Relaxed structures from a DFT study of gaseous NbO2; name: niobium dioxide

They can include metastable forms and fragments. An ion may have rearranged or come apart. Learned potentials proposed many of the starting structures.

The neutral form of NbO2 (1 Nb and 2 O atoms, doublet), relaxed in ωB97X-D3(BJ):
3
pbc="F F F"
Nb -0.422 0.392 -0.367
O -0.544 -1.281 -0.108
O 0.966 0.889 0.475

The cation of NbO2 (1 Nb and 2 O atoms, charge +1, singlet), relaxed in ωB97X-D3(BJ):
3
pbc="F F F"
Nb -0.389 0.432 -0.36
O -0.611 -1.195 -0.125
O 1 0.763 0.485

The anion of NbO2 (1 Nb and 2 O atoms, charge -1, singlet), relaxed in ωB97X-D3(BJ):
3
pbc="F F F"
Nb -0.41 0.395 -0.363
O -0.596 -1.306 -0.122
O 1.006 0.91 0.484
